Relaxed surfaces of AlGeFe6 (R-3m)

Miller indices refer to the conventional cell with roughly a = 4.1 Å, c = 20.0 Å. A slab's termination, or an adsorbate's site, needn't be the most stable one. Unless it was free, the lattice is the bulk crystal's, which may come from another functional.

A (0001) slab (4 Al, 24 Fe and 4 Ge atoms, net moment 61.4 μB), relaxed in r2SCAN:
32
Lattice="4.0882 0 0 0 7.081 0 0 0 27.4098" pbc="T T F"
Ge 0 0.006 7.234
Fe 2.044 1.33 7.825
Fe 0 4.593 7.934
Fe 2.044 6.016 8.733
Fe 0 2.235 8.859
Fe 2.044 3.578 9.227
Fe 0 7.026 9.656
Al 2.044 1.225 10.369
Al 0 4.646 10.437
Fe 2.044 5.906 11.206
Fe 0 2.323 11.283
Fe 2.044 3.54 11.995
Fe 0 7.063 12.069
Fe 2.044 1.195 12.861
Fe 0 4.697 12.931
Ge 0 2.33 13.747
Ge 2.044 5.931 13.663
Fe 2.044 3.564 14.479
Fe 0 7.066 14.549
Fe 2.044 1.198 15.34
Fe 0 4.721 15.415
Fe 2.044 5.939 16.127
Fe 0 2.355 16.204
Al 2.044 3.616 16.973
Al 0 7.036 17.041
Fe 2.044 1.235 17.754
Fe 0 4.683 18.182
Fe 2.044 6.026 18.55
Fe 0 2.245 18.677
Fe 2.044 3.668 19.476
Fe 0 6.931 19.585
Ge 2.044 1.175 20.176

A (0001) slab (2 Al, 12 Fe and 2 Ge atoms, net moment 30.9 μB), relaxed in r2SCAN with the first 6 atoms held:
16
Lattice="4.0882 0 0 -2.0441 3.5405 0 0 0 26.5917" pbc="T T F"
Fe 0 2.36 11.233
Fe 0 0 12.025
Fe 2.044 1.18 12.887
Ge 0 2.36 13.705
Fe 0 0 14.523
Fe 2.044 1.18 15.385
Ge 0 0 7.13
Fe 2.044 1.18 7.744
Fe 0 2.36 8.745
Fe 0 0 9.576
Al 2.044 1.18 10.358
Fe 0 2.36 16.153
Al 0 0 16.986
Fe 2.044 1.18 18.087
Fe 0 2.36 18.544
Fe 0 0 19.465

A (01-18) slab (6 Al, 36 Fe and 6 Ge atoms, net moment 92.4 μB), relaxed in r2SCAN:
48
Lattice="4.0882 0 0 0 11.5395 0 0 0 24.3529" pbc="T T F"
Ge 0 11.449 6.933
Fe 2.044 1.364 7.029
Fe 2.044 4.133 7.003
Al 0 5.675 7.025
Fe 2.044 7.203 7.034
Fe 2.044 10.004 7.053
Fe 0 2.759 7.24
Fe 0 8.593 7.23
Fe 0 1.298 9.11
Fe 0 4.23 9.104
Fe 2.044 5.652 9.058
Fe 0 7.117 9.112
Fe 0 10.058 9.115
Al 2.044 2.765 9.151
Ge 2.044 8.59 9.153
Fe 2.044 11.466 9.163
Fe 0 2.78 11.144
Ge 0 5.646 11.118
Fe 2.044 7.078 11.118
Fe 2.044 1.367 11.221
Fe 2.044 4.232 11.167
Fe 0 8.568 11.154
Fe 2.044 10.012 11.177
Al 0 11.467 11.186
Fe 0 7.086 13.132
Fe 0 1.375 13.235
Ge 2.044 2.807 13.235
Fe 0 4.22 13.186
Fe 2.044 5.673 13.209
Al 2.044 8.526 13.167
Fe 0 9.98 13.176
Fe 2.044 11.424 13.198
Fe 2.044 1.335 15.241
Fe 2.044 4.223 15.249
Al 0 5.688 15.202
Fe 2.044 7.155 15.243
Fe 0 8.527 15.19
Fe 2.044 9.935 15.238
Ge 0 11.402 15.199
Fe 0 2.801 15.295
Fe 2.044 5.694 17.113
Fe 2.044 11.4 17.123
Fe 0 1.25 17.318
Al 2.044 2.778 17.328
Fe 0 4.32 17.349
Fe 0 7.088 17.324
Fe 0 9.989 17.3
Ge 2.044 8.543 17.42

A (11-20) slab (6 Al, 36 Fe and 6 Ge atoms, net moment 92.2 μB), relaxed in r2SCAN:
48
Lattice="7.0422 0 0 -2.3733 6.6714 0 0 0 24.3606" pbc="T T F"
Ge 2.334 3.336 6.493
Al 0 0 7.024
Fe 4.862 1.617 7.072
Fe -0.193 5.054 7.072
Fe 2.42 0.906 7.159
Fe 0.145 2.54 7.157
Fe 4.524 4.131 7.157
Fe 2.249 5.765 7.159
Fe 3.397 2.575 8.877
Fe 1.272 4.097 8.877
Fe 5.839 0.845 9.101
Al -1.187 3.336 9.142
Fe -1.17 5.827 9.101
Ge 3.521 0 9.219
Fe 1.112 1.591 9.204
Fe 3.557 5.08 9.204
Al 0 0 11.14
Fe 4.706 1.69 11.121
Ge 2.334 3.336 11.06
Fe -0.037 4.981 11.121
Fe 2.369 0.832 11.239
Fe 0.003 2.507 11.19
Fe 4.666 4.165 11.19
Fe 2.3 5.839 11.239
Fe 3.486 2.504 13.121
Fe 1.183 4.168 13.121
Fe 5.852 0.829 13.17
Fe 1.149 1.646 13.239
Al -1.187 3.336 13.22
Fe 3.519 5.026 13.239
Fe -1.183 5.843 13.17
Ge 3.521 0 13.3
Ge 2.334 3.336 15.141
Al 0 0 15.219
Fe 4.744 1.745 15.156
Fe -0.075 4.927 15.156
Fe 0.016 2.491 15.259
Fe 4.653 4.18 15.259
Fe 2.459 0.761 15.484
Fe 2.21 5.91 15.484
Fe 5.71 0.795 17.203
Fe 3.435 2.43 17.202
Fe 1.233 4.242 17.202
Fe -1.041 5.876 17.203
Fe 0.994 1.719 17.288
Al -1.187 3.336 17.336
Fe 3.675 4.953 17.288
Ge 3.521 0 17.867

A (10-11) slab (6 Al, 36 Fe and 6 Ge atoms, net moment 94.5 μB), relaxed in r2SCAN:
48
Lattice="7.0422 0 0 2.3733 7.8244 0 0 0 24.5974" pbc="T T F"
Ge 5.085 4.886 7.091
Fe 1.878 1.588 7.52
Fe 2.795 5.573 7.582
Fe 6.134 2.58 7.949
Fe 7.234 6.214 7.959
Fe 3.713 3.123 8.284
Fe 4.818 7.099 8.301
Al 0.02 0.062 8.565
Al 1.368 3.827 8.763
Fe 4.617 0.731 8.91
Fe 6.062 4.579 9.298
Fe 2.41 1.413 9.78
Fe 3.675 5.265 9.76
Fe 8.352 6.032 10.024
Fe 7.133 2.107 10.053
Ge 4.801 2.778 10.506
Ge 5.957 6.774 10.492
Fe 3.557 7.446 10.909
Fe 2.513 3.518 11.065
Fe 5.907 0.346 11.292
Fe 7.211 4.223 11.411
Fe 3.58 1.049 11.911
Fe 4.821 4.948 11.935
Al 1.187 1.776 12.299
Al 2.373 5.688 12.299
Fe 5.836 2.504 12.687
Fe 6.968 6.429 12.663
Fe 4.578 7.154 13.186
Fe 3.509 3.206 13.306
Fe 6.902 0.034 13.532
Fe 8.232 3.931 13.689
Ge 4.614 0.774 14.092
Ge 5.832 4.603 14.105
Fe 2.283 1.445 14.544
Fe 3.437 5.345 14.573
Fe 7.006 2.139 14.818
Fe 8.114 6.111 14.837
Fe 5.726 6.797 15.299
Fe 4.799 2.822 15.687
Al 3.379 7.55 15.834
Al 2.353 3.49 16.032
Fe 5.703 0.429 16.313
Fe 6.971 4.277 16.296
Fe 3.281 0.973 16.648
Fe 4.555 5.163 16.639
Fe 1.952 5.803 17.015
Fe 7.538 1.965 17.078
Ge 6.704 6.49 17.507

A (01-15) slab (8 Al, 48 Fe and 8 Ge atoms, net moment 124.4 μB), relaxed in r2SCAN:
64
Lattice="4.0882 0 0 0 17.7585 0 0 0 24.7223" pbc="T T F"
Al 0 17.629 7.281
Fe 2.044 16.134 7.427
Fe 0 7.495 7.489
Fe 2.044 5.933 7.748
Fe 0 14.95 8.036
Ge 2.044 3.23 8.063
Fe 0 4.636 8.072
Fe 2.044 13.523 8.079
Ge 0 12.063 8.328
Fe 2.044 10.652 8.58
Fe 0 1.968 8.657
Fe 2.044 0.498 8.911
Fe 2.044 7.985 9.045
Fe 0 9.374 9.142
Fe 0 16.854 9.616
Al 0 6.539 9.756
Al 2.044 15.362 9.849
Fe 2.044 5.082 9.94
Fe 0 13.874 10.125
Fe 0 3.795 10.388
Fe 2.044 12.511 10.406
Fe 2.044 2.397 10.52
Fe 0 11.16 10.763
Ge 0 1.064 11.042
Ge 2.044 9.716 10.957
Fe 0 8.398 11.414
Fe 2.044 17.311 11.435
Fe 2.044 6.999 11.607
Fe 0 15.701 11.798
Fe 0 5.682 12.049
Fe 2.044 14.34 12.078
Al 2.044 4.238 12.262
Al 0 12.989 12.46
Fe 0 2.886 12.645
Fe 2.044 11.544 12.673
Fe 2.044 1.526 12.924
Fe 0 10.227 13.116
Fe 2.044 8.828 13.309
Fe 0 17.674 13.288
Ge 2.044 16.162 13.68
Ge 0 7.51 13.765
Fe 2.044 6.066 13.959
Fe 0 14.829 14.202
Fe 0 4.715 14.316
Fe 2.044 13.431 14.334
Fe 2.044 3.352 14.598
Fe 0 12.144 14.782
Al 0 1.865 14.874
Al 2.044 10.688 14.967
Fe 2.044 0.372 15.106
Fe 2.044 7.852 15.581
Fe 0 9.241 15.678
Fe 0 16.728 15.811
Fe 0 6.574 16.142
Fe 2.044 15.259 16.066
Ge 2.044 5.163 16.394
Fe 0 3.703 16.643
Fe 2.044 2.276 16.686
Fe 2.044 12.59 16.65
Ge 0 13.996 16.659
Fe 0 11.293 16.974
Fe 2.044 9.731 17.234
Fe 0 1.092 17.295
Al 2.044 17.355 17.441

A (01-12) slab (4 Al, 24 Fe and 4 Ge atoms, net moment 61.2 μB), relaxed in r2SCAN with the first 10 atoms held:
32
Lattice="4.0882 0 0 0 7.0422 0 0 0 27.4921" pbc="T T F"
Fe 2.044 1.127 12.075
Fe 0 4.675 12.085
Al 2.044 3.482 12.913
Ge 0 7.003 12.913
Fe 0 2.29 13.741
Fe 2.044 5.837 13.751
Fe 2.044 1.148 14.588
Fe 0 4.63 14.574
Fe 2.044 3.488 15.42
Fe 0 6.983 15.411
Fe 0 4.493 7.198
Fe 0 6.923 8.046
Fe 2.044 3.412 8.077
Fe 2.044 5.706 8.646
Fe 0 2.311 8.768
Ge 2.044 1.041 9.387
Al 0 4.635 9.673
Fe 2.044 3.389 10.436
Fe 0 7.019 10.404
Fe 2.044 5.793 11.23
Fe 0 2.314 11.299
Ge 2.044 5.814 16.241
Al 0 2.329 16.287
Fe 2.044 1.089 17.07
Fe 0 4.733 17.222
Fe 2.044 3.475 17.766
Fe 0 0.098 18.085
Fe 2.044 5.823 18.776
Fe 0 2.608 18.889
Al 2.044 1.193 19.539
Ge 0 5.068 19.856
Fe 2.044 3.668 20.123

A (11-23) slab (12 Al, 72 Fe and 12 Ge atoms, net moment 187.5 μB), relaxed in r2SCAN:
96
Lattice="7.081 0 0 -2.3603 13.8852 0 0 0 25.861" pbc="T T F"
Ge 4.361 4.682 7.108
Fe -0.417 3.852 7.482
Fe 0.785 10.071 7.518
Fe -1.778 10.87 7.482
Fe 2.214 3.183 7.631
Fe 4.491 2.314 7.794
Fe 3.214 9.301 7.808
Al 5.644 8.394 7.934
Al 6.827 1.378 7.997
Fe 2.2 0.814 8.107
Fe 1.05 7.796 8.128
Fe 3.409 6.841 8.443
Ge 1.125 5.411 8.638
Ge -0.022 12.304 8.611
Fe 2.178 13.815 8.558
Fe 5.783 5.962 8.668
Fe 4.546 12.833 8.785
Fe 2.292 11.322 9.052
Fe 3.333 4.452 9.359
Fe 1.013 2.946 9.638
Fe 5.643 3.542 9.602
Fe -0.151 9.874 9.631
Fe 4.494 10.402 9.631
Al 3.367 2 10.024
Al 2.196 8.942 10.06
Fe 4.559 8.023 10.194
Fe 5.723 1.121 10.253
Fe -0.099 7.421 10.329
Fe 1.07 0.487 10.363
Fe 2.246 6.459 10.648
Fe 1.006 13.412 10.65
Ge 4.672 5.687 11.012
Fe -1.232 11.918 11.02
Ge 3.346 12.579 10.999
Fe 0.035 4.975 11.053
Fe 1.118 11.01 11.445
Fe 2.323 4.049 11.538
Fe 4.635 3.285 11.803
Al -1.225 9.46 11.826
Fe 3.437 10.204 11.82
Al -0.04 2.527 11.856
Fe 2.297 1.663 12.197
Fe 1.119 8.572 12.232
Fe 4.621 0.835 12.439
Fe 3.503 7.773 12.444
Fe 7.028 0.065 12.6
Fe -1.117 7.025 12.619
Ge -0.055 13.139 12.907
Ge 1.235 6.163 12.954
Fe 2.297 12.277 13.242
Fe 3.594 5.351 13.261
Fe 6 4.582 13.422
Fe 4.758 11.529 13.417
Fe 0.062 10.73 13.629
Fe 1.244 3.754 13.664
Al 3.58 2.889 14.005
Fe 4.824 9.098 14.041
Al 2.405 9.842 14.035
Fe 5.987 2.132 14.058
Fe 1.218 1.368 14.323
Fe 0.063 8.292 14.416
Fe 3.505 0.442 14.808
Fe 2.412 7.383 14.841
Ge 3.589 13.615 14.849
Ge 4.915 6.723 14.862
Fe 0.174 5.889 15.211
Fe -1.066 12.843 15.213
Fe 2.471 4.93 15.498
Fe 1.28 11.881 15.532
Fe 4.899 4.295 15.608
Fe 3.702 11.279 15.667
Al 0.173 3.416 15.837
Al -1.016 10.36 15.801
Fe 2.528 2.471 16.223
Fe 3.767 8.9 16.23
Fe 1.331 9.428 16.23
Fe 4.978 1.874 16.259
Fe 0.208 0.964 16.502
Fe -1.112 7.98 16.809
Fe 3.715 6.469 17.076
Ge 2.416 0.005 17.223
Fe 2.479 13.34 17.193
Fe 6.083 5.486 17.303
Ge 1.202 6.998 17.25
Fe 4.853 12.461 17.418
Fe 0.13 11.506 17.733
Fe 1.341 4.603 17.754
Al 3.795 4.038 17.864
Al 2.617 10.908 17.927
Fe 6.131 3.102 18.067
Fe 5.047 10 18.053
Fe 1.326 2.234 18.23
Fe 0.395 9.231 18.343
Fe 3.958 1.564 18.379
Fe 2.958 8.432 18.379
Ge 6.261 0.735 18.753

A (10-14) slab (4 Al, 24 Fe and 4 Ge atoms, net moment 62.3 μB), relaxed in r2SCAN with the first 16 atoms held:
32
Lattice="4.0882 0 0 0 8.1429 0 0 0 24.2586" pbc="T T F"
Fe 2.044 0.005 9.955
Fe 0 2.037 9.958
Fe 2.044 4.054 9.971
Fe 0 6.085 9.974
Al 0 0 11.407
Fe 2.044 2.019 11.419
Ge 0 4.071 11.407
Fe 2.044 6.124 11.395
Fe 0 2.057 12.84
Fe 2.044 4.089 12.843
Fe 0 6.106 12.856
Fe 2.044 8.138 12.859
Fe 0 0.034 14.279
Al 2.044 2.053 14.292
Fe 0 4.071 14.304
Ge 2.044 6.124 14.292
Fe 2.044 0.051 7.049
Fe 2.044 4.237 6.973
Fe 0 6.049 7.011
Fe 0 1.815 7.068
Ge 2.044 2.121 8.486
Fe 0 4.077 8.491
Al 2.044 6.126 8.565
Fe 0 8.067 8.562
Fe 2.044 0.009 15.735
Fe 0 6.128 15.739
Fe 0 2.046 15.754
Fe 2.044 4.096 15.757
Fe 2.044 2.063 17.037
Ge 0 0.009 17.114
Al 0 4.095 17.114
Fe 2.044 6.121 17.052

A (10-17) slab (5 Al, 30 Fe and 5 Ge atoms, net moment 78.1 μB), relaxed in r2SCAN with the first 15 atoms held:
40
Lattice="4.0882 0 0 -2.0441 10.5957 0 0 0 24.9443" pbc="T T F"
Fe 2.044 3.51 10.417
Al 0 7.835 10.685
Fe 0 1.565 10.954
Fe 2.044 5.89 11.223
Fe 0 10.205 11.504
Ge 0 3.918 11.794
Fe 2.044 8.226 12.084
Fe 2.044 1.946 12.365
Fe 0 6.27 12.634
Al 0 0 12.902
Fe 2.044 4.326 13.171
Fe 0 8.65 13.44
Fe 0 2.37 13.721
Ge 2.044 6.678 14.011
Fe 2.044 0.391 14.301
Fe 0 4.17 7.048
Ge 2.044 8.976 7.411
Fe 2.044 2.638 7.598
Fe 0 0.816 8.043
Fe 0 7.079 8.016
Al 2.044 5.094 8.318
Fe 0 9.46 8.655
Fe 0 3.081 9.098
Fe 2.044 7.42 9.285
Ge 2.044 1.132 9.587
Fe 0 5.47 9.801
Fe 2.044 9.797 10.127
Fe 0 4.708 14.582
Fe 2.044 9.034 14.906
Al 2.044 2.791 15.114
Fe 0 7.102 15.422
Fe 0 0.833 15.539
Fe 2.044 5.161 15.955
Ge 0 9.354 16.467
Fe 0 3.016 16.633
Fe 2.044 7.467 16.738
Fe 2.044 1.217 17.093
Al 0 5.458 17.288
Fe 2.044 10.296 17.571
Fe 2.044 3.664 17.752

A (10-10) slab (9 Al, 54 Fe and 9 Ge atoms, net moment 141.1 μB), relaxed in r2SCAN:
72
Lattice="4.0882 0 0 0 19.9046 0 0 0 23.5813" pbc="T T F"
Ge 0 10.312 6.648
Fe 0 12.749 6.762
Fe 0 7.933 7.131
Fe 0 15.14 7.09
Fe 0 2.756 7.15
Fe 0 5.215 7.159
Al 0 0.29 7.394
Fe 0 17.764 7.597
Ge 2.044 16.547 7.808
Fe 2.044 14.119 7.915
Fe 2.044 9.24 7.953
Fe 2.044 11.722 7.95
Fe 2.044 4.214 8.125
Al 2.044 6.75 8.127
Fe 2.044 1.751 8.358
Fe 2.044 19.044 8.427
Fe 0 10.814 9.097
Al 0 13.377 9.174
Fe 0 15.975 9.319
Fe 0 5.968 9.365
Fe 0 8.381 9.434
Ge 0 3.555 9.494
Fe 0 1.148 9.753
Fe 0 18.583 9.772
Fe 2.044 12.469 10.287
Ge 2.044 10.023 10.374
Fe 2.044 14.956 10.43
Fe 2.044 5.126 10.548
Fe 2.044 7.578 10.619
Fe 2.044 17.478 10.565
Fe 2.044 2.625 10.788
Al 2.044 0.096 10.888
Fe 0 11.673 11.425
Fe 0 14.106 11.492
Fe 0 9.202 11.748
Fe 0 4.068 11.833
Al 0 6.635 11.791
Ge 0 16.587 11.791
Fe 0 19.069 12.09
Fe 0 1.597 12.157
Al 2.044 13.174 12.694
Fe 2.044 10.645 12.794
Fe 2.044 5.692 12.963
Fe 2.044 8.144 13.033
Fe 2.044 15.697 13.016
Ge 2.044 3.247 13.207
Fe 2.044 18.218 13.151
Fe 2.044 0.8 13.294
Fe 0 12.122 13.829
Fe 0 14.591 13.81
Fe 0 4.889 14.148
Ge 0 9.714 14.087
Fe 0 7.302 14.216
Fe 0 17.199 14.262
Al 0 19.797 14.407
Fe 0 2.455 14.484
Fe 2.044 11.518 15.223
Fe 2.044 14.13 15.154
Al 2.044 6.52 15.454
Fe 2.044 9.056 15.456
Fe 2.044 1.548 15.631
Fe 2.044 4.029 15.628
Fe 2.044 19.056 15.666
Ge 2.044 16.627 15.774
Fe 0 15.411 15.984
Al 0 12.98 16.188
Fe 0 8.054 16.422
Fe 0 10.514 16.431
Fe 0 5.337 16.45
Fe 0 18.035 16.491
Fe 0 0.521 16.82
Ge 0 2.958 16.934

A (1 0 -1 10) slab (6 Al, 36 Fe and 6 Ge atoms, net moment 93.7 μB), relaxed in r2SCAN:
48
Lattice="4.0882 0 0 0 13.5389 0 0 0 24.5137" pbc="T T F"
Fe 0 7.192 7.236
Fe 0 9.631 7.415
Fe 2.044 2.629 7.571
Ge 0 12.138 7.79
Al 2.044 5.405 7.933
Fe 2.044 7.985 8.24
Fe 0 1.096 8.267
Fe 0 3.577 8.794
Fe 2.044 10.413 8.79
Fe 2.044 12.92 9.029
Fe 0 6.043 9.249
Al 0 8.513 9.675
Ge 2.044 1.701 9.783
Fe 0 11.029 10.023
Fe 2.044 4.2 10.1
Fe 2.044 6.714 10.502
Fe 0 13.473 10.499
Fe 2.044 9.17 10.938
Fe 0 2.399 10.979
Al 2.044 11.649 11.302
Ge 0 4.839 11.399
Fe 2.044 0.537 11.886
Fe 0 7.316 11.854
Fe 0 9.833 12.204
Fe 2.044 3.007 12.309
Fe 0 12.304 12.628
Fe 2.044 5.524 12.66
Ge 2.044 8.001 13.115
Al 0 1.192 13.212
Fe 2.044 10.442 13.534
Fe 0 3.67 13.576
Fe 0 6.126 14.011
Fe 2.044 12.907 14.014
Fe 0 8.641 14.414
Fe 2.044 1.812 14.491
Ge 0 11.14 14.731
Al 2.044 4.328 14.839
Fe 2.044 6.797 15.264
Fe 0 13.459 15.485
Fe 0 2.427 15.724
Fe 2.044 9.263 15.72
Fe 2.044 11.745 16.247
Fe 0 4.855 16.274
Al 0 7.435 16.58
Ge 2.044 0.703 16.723
Fe 0 10.211 16.943
Fe 2.044 3.21 17.098
Fe 2.044 5.648 17.278

A (12-38) slab (9 Al, 54 Fe and 9 Ge atoms, net moment 139.6 μB), relaxed in r2SCAN:
72
Lattice="8.1429 0 0 4.0378 10.0072 0 0 0 23.5883" pbc="T T F"
Ge 6.064 3.791 6.933
Ge 8.066 0.041 7.137
Fe 3.905 5.127 7.083
Fe 8.054 7.534 7.079
Al 3.997 0.067 7.156
Fe 3.961 2.536 7.233
Fe 8.106 2.454 7.207
Fe 8.178 5.133 7.229
Fe 4.026 7.581 7.338
Fe 10.032 8.713 8.024
Fe 6.01 5.994 8.135
Fe 1.955 1.046 8.169
Fe 6.02 1.515 8.175
Al 1.948 3.665 8.238
Fe 10.14 6.296 8.191
Fe 6.127 8.479 8.296
Fe 4.522 3.916 9.155
Fe 7.562 3.913 9.203
Fe 3.964 8.988 9.415
Fe 8.113 9.099 9.449
Fe 3.931 1.55 9.489
Fe 8.127 1.526 9.52
Al 8.016 6.543 9.47
Ge 4.048 6.451 9.564
Ge 6.078 0.001 10.528
Fe 1.972 2.538 10.542
Fe 10.073 5.016 10.542
Al 1.981 0.005 10.589
Fe 6.028 2.48 10.621
Fe 6.02 7.521 10.619
Fe 10.109 7.516 10.551
Fe 6.036 5.065 10.766
Fe 4.088 0.832 11.752
Fe 8.034 0.789 11.8
Ge 4.004 3.313 11.794
Al 8.076 3.313 11.794
Fe 3.92 5.793 11.836
Fe 8.117 5.836 11.788
Fe 4 8.311 11.819
Fe 8.046 8.321 11.769
Fe 1.972 1.56 12.822
Fe 6.078 1.609 13.046
Fe 1.981 4.145 12.967
Fe 6.036 4.087 13.046
Al 6.027 6.621 13
Fe 6.026 9.111 12.969
Fe 10.08 9.117 13.038
Ge 10.073 6.625 13.061
Ge 3.96 0.175 14.024
Al 8.135 0.082 14.119
Fe 4.077 5.076 14.1
Fe 8.024 5.099 14.068
Fe 3.933 7.533 14.139
Fe 8.082 7.645 14.174
Fe 3.486 2.709 14.433
Fe 8.589 2.712 14.385
Al 6.06 2.96 15.35
Fe 5.919 8.154 15.292
Fe 6.011 0.33 15.398
Fe 10.131 5.11 15.413
Fe 6.053 5.579 15.419
Fe 1.998 0.631 15.453
Fe 10.157 7.92 15.564
Fe 8.02 9.051 16.25
Fe 7.973 1.493 16.359
Fe 4.047 4.09 16.356
Fe 8.045 4.171 16.381
Al 4.011 6.559 16.432
Fe 4.104 1.499 16.505
Ge 8.085 6.584 16.451
Fe 3.993 9.098 16.509
Ge 1.944 2.835 16.655

A (1 0 -1 16) slab (9 Al, 54 Fe and 9 Ge atoms, net moment 140.6 μB), relaxed in r2SCAN:
72
Lattice="4.0882 0 0 0 20.0144 0 0 0 23.5693" pbc="T T F"
Al 0 6.458 6.835
Fe 0 3.93 6.885
Fe 0 1.547 7.14
Fe 0 8.955 7.061
Fe 0 14.044 7.198
Fe 0 11.606 7.272
Ge 0 16.465 7.269
Fe 0 18.87 7.554
Ge 2.044 0.115 7.789
Fe 2.044 7.54 7.898
Fe 2.044 2.583 8.017
Fe 2.044 5.024 8.011
Al 2.044 10.034 8.152
Fe 2.044 12.564 8.212
Fe 2.044 17.576 8.387
Fe 2.044 14.986 8.482
Fe 0 5.784 9.199
Fe 0 0.673 9.329
Ge 0 3.265 9.285
Fe 0 8.258 9.308
Fe 0 10.743 9.421
Al 0 13.237 9.578
Fe 0 15.719 9.652
Fe 0 18.109 9.746
Ge 2.044 6.653 10.316
Fe 2.044 4.17 10.365
Fe 2.044 1.638 10.507
Fe 2.044 19.165 10.517
Fe 2.044 9.098 10.574
Fe 2.044 11.591 10.601
Fe 2.044 14.067 10.845
Al 2.044 16.613 10.824
Fe 0 2.517 11.545
Fe 0 5.011 11.563
Fe 0 7.506 11.65
Al 0 0 11.785
Ge 0 10.007 11.785
Fe 0 12.509 11.92
Fe 0 15.003 12.006
Fe 0 17.497 12.024
Al 2.044 3.401 12.745
Fe 2.044 5.948 12.724
Fe 2.044 8.423 12.968
Fe 2.044 10.917 12.995
Fe 2.044 0.85 13.052
Fe 2.044 18.377 13.062
Fe 2.044 15.845 13.204
Ge 2.044 13.362 13.253
Fe 0 1.905 13.823
Fe 0 4.295 13.917
Al 0 6.777 13.991
Fe 0 9.271 14.148
Fe 0 19.341 14.24
Fe 0 11.756 14.261
Ge 0 16.749 14.284
Fe 0 14.23 14.37
Fe 2.044 5.028 15.087
Fe 2.044 2.438 15.182
Fe 2.044 7.45 15.357
Al 2.044 9.981 15.417
Fe 2.044 14.991 15.558
Fe 2.044 17.432 15.552
Fe 2.044 12.474 15.671
Ge 2.044 19.9 15.781
Fe 0 1.144 16.015
Ge 0 3.549 16.3
Fe 0 8.409 16.297
Fe 0 5.97 16.371
Fe 0 18.468 16.43
Fe 0 11.06 16.509
Al 0 13.557 16.735
Fe 0 16.084 16.684

A (02-21) slab (12 Al, 72 Fe and 12 Ge atoms, net moment 184.6 μB), relaxed in r2SCAN:
96
Lattice="8.1764 0 0 -2.0441 13.3221 0 0 0 24.7197" pbc="T T F"
Ge -0.014 9.828 7.271
Fe -0.022 12.327 7.313
Fe 4.092 12.033 7.454
Fe 6.127 1.243 7.581
Fe 2.077 1.38 7.643
Ge 0.002 2.796 7.704
Al 6.088 6.434 8.009
Fe 2.053 3.984 8.103
Fe 6.12 3.966 8.056
Al 2.058 6.444 8.068
Fe 2.185 8.941 8.124
Fe 5.956 8.96 8.117
Fe 4.099 0.342 8.545
Fe 1.892 11.33 8.528
Fe 0.015 0.453 8.558
Ge 4.092 2.757 8.572
Fe 6.264 11.361 8.571
Fe -0.019 5.127 8.945
Fe 4.088 5.267 9.022
Fe -0.03 7.823 8.954
Fe 4.087 10.346 9.178
Fe 4.066 7.828 9.301
Fe -0.006 10.293 9.702
Fe 6.288 2.193 9.778
Al -0.017 12.92 9.763
Al 4.129 12.917 9.765
Fe 1.904 2.22 9.872
Fe 2.039 4.747 10.325
Fe 6.113 4.705 10.302
Fe 6.163 7.143 10.35
Fe 1.94 7.212 10.437
Ge 2.146 9.631 10.638
Ge 6.037 9.574 10.656
Fe 6.149 11.996 10.9
Fe 2.043 12.059 10.85
Fe -0.005 1.123 11.045
Fe 4.111 1.191 10.989
Fe 0.012 3.623 11.169
Fe 4.067 3.664 11.185
Al -0.041 6.107 11.435
Al 4.081 6.163 11.461
Fe 0.017 8.639 11.593
Fe 4.08 8.628 11.689
Fe 4.073 11.118 11.893
Fe 0.019 11.195 12.004
Fe 2.072 0.346 12.087
Fe 6.135 0.274 12.083
Ge 6.107 2.746 12.298
Ge 2.07 2.817 12.422
Fe 6.104 5.218 12.633
Fe 2.042 5.289 12.637
Fe 6.113 7.69 12.716
Fe 2.059 7.768 12.827
Fe 2.052 10.257 13.03
Fe 6.115 10.247 13.127
Al 2.052 12.722 13.259
Al 6.173 12.778 13.285
Fe 4.109 1.899 13.535
Fe -0.012 1.94 13.551
Fe 0.005 4.44 13.674
Fe 4.066 4.372 13.731
Fe -0.016 6.89 13.82
Fe 4.089 6.827 13.869
Ge 0.095 9.312 14.064
Ge 3.986 9.255 14.081
Fe 4.192 11.674 14.283
Fe 6.137 0.816 14.395
Fe 2.063 0.858 14.418
Fe -0.03 11.742 14.37
Fe 6.273 3.343 14.848
Fe 1.888 3.371 14.942
Al 2.003 5.969 14.955
Al 6.149 5.965 14.956
Fe 6.138 8.592 15.018
Fe 2.066 11.057 15.418
Fe 2.046 8.539 15.542
Fe 4.089 0.297 15.698
Fe 0.019 0.436 15.775
Fe 6.162 11.063 15.765
Ge 4.085 2.806 16.148
Fe -0.131 7.524 16.149
Fe -0.015 5.11 16.162
Fe 4.078 5.222 16.174
Fe 4.241 7.555 16.191
Fe 6.124 1.579 16.617
Fe 0.177 9.926 16.603
Fe 3.947 9.945 16.595
Fe 2.056 1.598 16.664
Al 4.074 12.441 16.652
Al 0.045 12.452 16.71
Ge -0.002 2.767 17.016
Fe 6.099 4.183 17.076
Fe 2.049 4.32 17.139
Fe 2.041 6.853 17.266
Fe 6.155 6.559 17.407
Ge 6.146 9.058 17.449

A (11-26) slab (6 Al, 36 Fe and 6 Ge atoms, net moment 93.8 μB), relaxed in r2SCAN with the first 18 atoms held:
48
Lattice="7.081 0 0 2.3603 7.7933 0 0 0 24.5962" pbc="T T F"
Fe 3.541 1.007 10.565
Fe 4.721 4.88 10.551
Fe 1.18 1.681 10.981
Fe 2.36 5.614 11.003
Fe 5.901 2.415 11.433
Fe 7.081 6.288 11.418
Ge 3.541 3.111 11.862
Al 4.721 7.008 11.862
Fe 1.18 3.808 12.291
Fe 2.36 7.728 12.305
Fe 4.721 0.609 12.721
Fe 5.901 4.542 12.743
Fe 2.36 1.343 13.173
Fe 3.541 5.216 13.158
Ge 7.081 2.039 13.602
Al 8.261 5.936 13.602
Fe 4.721 2.736 14.031
Fe 5.901 6.656 14.046
Fe 5.077 6.866 7.217
Fe 1.244 3.815 7.637
Fe 2.565 7.691 7.616
Fe 4.826 0.495 7.922
Fe 5.977 4.555 7.948
Ge 3.513 5.151 8.214
Al 2.377 1.37 8.306
Fe 7.005 2.078 8.71
Fe 8.225 5.985 8.693
Fe 4.671 2.737 9.244
Fe 5.958 6.672 9.372
Fe 2.364 3.485 9.679
Fe 3.585 7.312 9.66
Al 5.95 0.273 10.147
Ge 7.117 4.168 10.154
Fe 2.345 3.491 14.443
Fe 3.522 7.327 14.445
Fe 5.887 0.29 14.867
Fe 7.078 4.159 14.868
Al 4.727 4.864 15.196
Ge 3.615 0.953 15.561
Fe 1.274 1.706 15.847
Fe 2.43 5.524 15.937
Fe 5.901 2.458 16.153
Fe 7.067 6.265 16.152
Fe 3.422 3.267 16.616
Fe 4.612 6.901 16.624
Ge 9.373 7.77 16.951
Al 8.025 3.866 17.103
Fe 5.537 4.667 17.464
